Relaxed structures: Pcca BiGaO3(001) on I-43d Bi4Ge3O12(100)

4 cells of BiGaO3(001) on 1 of Bi4Ge3O12(100), with [100] along [001]; the film is strained by +1.8% and −3.3% in the plane and +0.5% along its normal. The learned potential PET-MAD placed the film on the substrate, for up to three pairs of terminations. DFT then relaxed up to 6 Å on each side of the interface, with the rest of the substrate held and the rest of the film rigid, and the same atoms of each slab alone.

The strained slab of Pcca BiGaO3(001) alone (32 Bi, 32 Ga and 96 O atoms), relaxed in r2SCAN+rVV10:
160
Lattice="10.468 0 0 0 10.468 0 0 0 33.6" pbc="T T F"
O 0.941 0.337 7.017
O 6.174 0.337 7.017
O 0.941 5.57 7.017
O 6.175 5.571 7.018
Bi 2.042 1.835 7.997
Bi 7.276 1.835 7.997
Bi 2.042 7.069 7.997
Bi 7.276 7.069 7.997
Ga 5.215 4.869 8.373
Ga 10.449 4.869 8.373
Ga 5.215 10.103 8.372
Ga 10.449 10.103 8.373
O 0.104 3.063 8.657
O 5.338 3.063 8.657
O 0.104 8.297 8.657
O 5.338 8.297 8.657
O 3.743 0.595 8.966
O 8.977 0.595 8.966
O 3.743 5.829 8.966
O 8.977 5.829 8.966
O 1.15 0.581 9.643
O 6.384 0.581 9.643
O 1.151 5.815 9.643
O 6.385 5.815 9.643
O 2.696 3.043 10.112
O 7.93 3.043 10.112
O 2.696 8.277 10.112
O 7.93 8.277 10.112
Bi 4.577 2.06 10.458
Bi 9.811 2.06 10.458
Bi 4.577 7.294 10.458
Bi 9.812 7.294 10.458
Ga 2.064 4.637 10.768
Ga 7.298 4.637 10.768
Ga 2.064 9.871 10.768
Ga 7.298 9.871 10.768
O 0.606 4.048 11.798
O 5.84 4.048 11.798
O 0.606 9.282 11.798
O 5.84 9.282 11.798
O 3.251 0.285 11.866
O 8.485 0.285 11.866
O 3.251 5.519 11.866
O 8.485 5.519 11.866
Ga 4.573 4.762 12.951
Ga 9.807 4.762 12.951
Ga 4.573 9.996 12.951
Ga 9.807 9.996 12.951
Bi 1.954 2.147 13.165
Bi 7.188 2.147 13.165
Bi 1.954 7.381 13.165
Bi 7.188 7.381 13.165
O 0.137 0.947 13.822
O 5.371 0.947 13.822
O 3.769 3.35 13.828
O 9.002 3.35 13.828
O 0.137 6.181 13.822
O 5.371 6.181 13.822
O 3.769 8.584 13.828
O 9.002 8.584 13.828
O 2.756 0.946 14.818
O 7.99 0.946 14.818
O 1.147 3.353 14.809
O 6.381 3.353 14.809
O 2.756 6.18 14.818
O 7.99 6.18 14.818
O 1.147 8.587 14.809
O 6.381 8.587 14.809
Bi 4.571 2.147 15.475
Bi 9.805 2.147 15.475
Bi 4.571 7.381 15.475
Bi 9.805 7.381 15.475
Ga 1.954 4.763 15.688
Ga 7.188 4.763 15.688
Ga 1.954 9.997 15.688
Ga 7.188 9.997 15.688
O 0.642 0.256 16.802
O 5.876 0.256 16.802
O 3.267 4.031 16.795
O 8.501 4.031 16.795
O 0.642 5.49 16.802
O 5.876 5.49 16.802
O 3.267 9.265 16.795
O 8.501 9.265 16.795
Ga 4.567 4.761 17.916
Ga 9.802 4.761 17.916
Ga 4.567 9.995 17.916
Ga 9.802 9.995 17.916
Bi 1.947 2.14 18.139
Bi 7.181 2.14 18.139
Bi 1.947 7.374 18.139
Bi 7.181 7.374 18.139
O 3.759 0.93 18.798
O 8.993 0.93 18.798
O 0.137 3.353 18.794
O 5.371 3.353 18.794
O 3.759 6.164 18.798
O 8.993 6.164 18.798
O 0.137 8.587 18.794
O 5.371 8.587 18.794
O 1.139 0.927 19.774
O 6.373 0.927 19.774
O 2.76 3.354 19.776
O 7.994 3.354 19.776
O 1.139 6.161 19.774
O 6.373 6.161 19.774
O 2.76 8.588 19.776
O 7.994 8.588 19.776
Bi 4.566 2.145 20.437
Bi 9.8 2.145 20.437
Bi 4.566 7.379 20.437
Bi 9.8 7.379 20.437
Ga 1.953 4.76 20.655
Ga 7.187 4.76 20.655
Ga 1.953 9.994 20.655
Ga 7.187 9.994 20.655
O 0.628 3.999 21.735
O 5.862 3.999 21.735
O 0.628 9.233 21.735
O 5.862 9.233 21.735
O 3.224 0.244 21.803
O 8.458 0.244 21.803
O 3.224 5.478 21.803
O 8.458 5.478 21.803
Ga 4.684 4.888 22.842
Ga 9.918 4.888 22.842
Ga 4.684 10.122 22.842
Ga 9.918 10.122 22.842
Bi 1.965 2.237 23.149
Bi 7.199 2.237 23.149
Bi 1.965 7.471 23.149
Bi 7.199 7.471 23.149
O 0.075 1.258 23.479
O 5.309 1.258 23.479
O 0.075 6.492 23.479
O 5.309 6.492 23.479
O 3.766 3.717 23.969
O 9 3.717 23.969
O 3.766 8.951 23.969
O 9 8.951 23.969
O 1.125 3.708 24.628
O 6.359 3.708 24.628
O 1.125 8.942 24.628
O 6.359 8.942 24.628
O 2.709 1.235 24.956
O 7.943 1.235 24.956
O 2.709 6.468 24.956
O 7.943 6.468 24.956
Ga 2.593 4.664 25.24
Ga 7.827 4.664 25.24
Ga 2.593 9.898 25.24
Ga 7.827 9.898 25.24
Bi 4.661 2.467 25.614
Bi 9.895 2.467 25.614
Bi 4.661 7.701 25.614
Bi 9.895 7.701 25.614
O 3.544 3.951 26.597
O 8.778 3.951 26.597
O 3.544 9.185 26.597
O 8.778 9.185 26.597
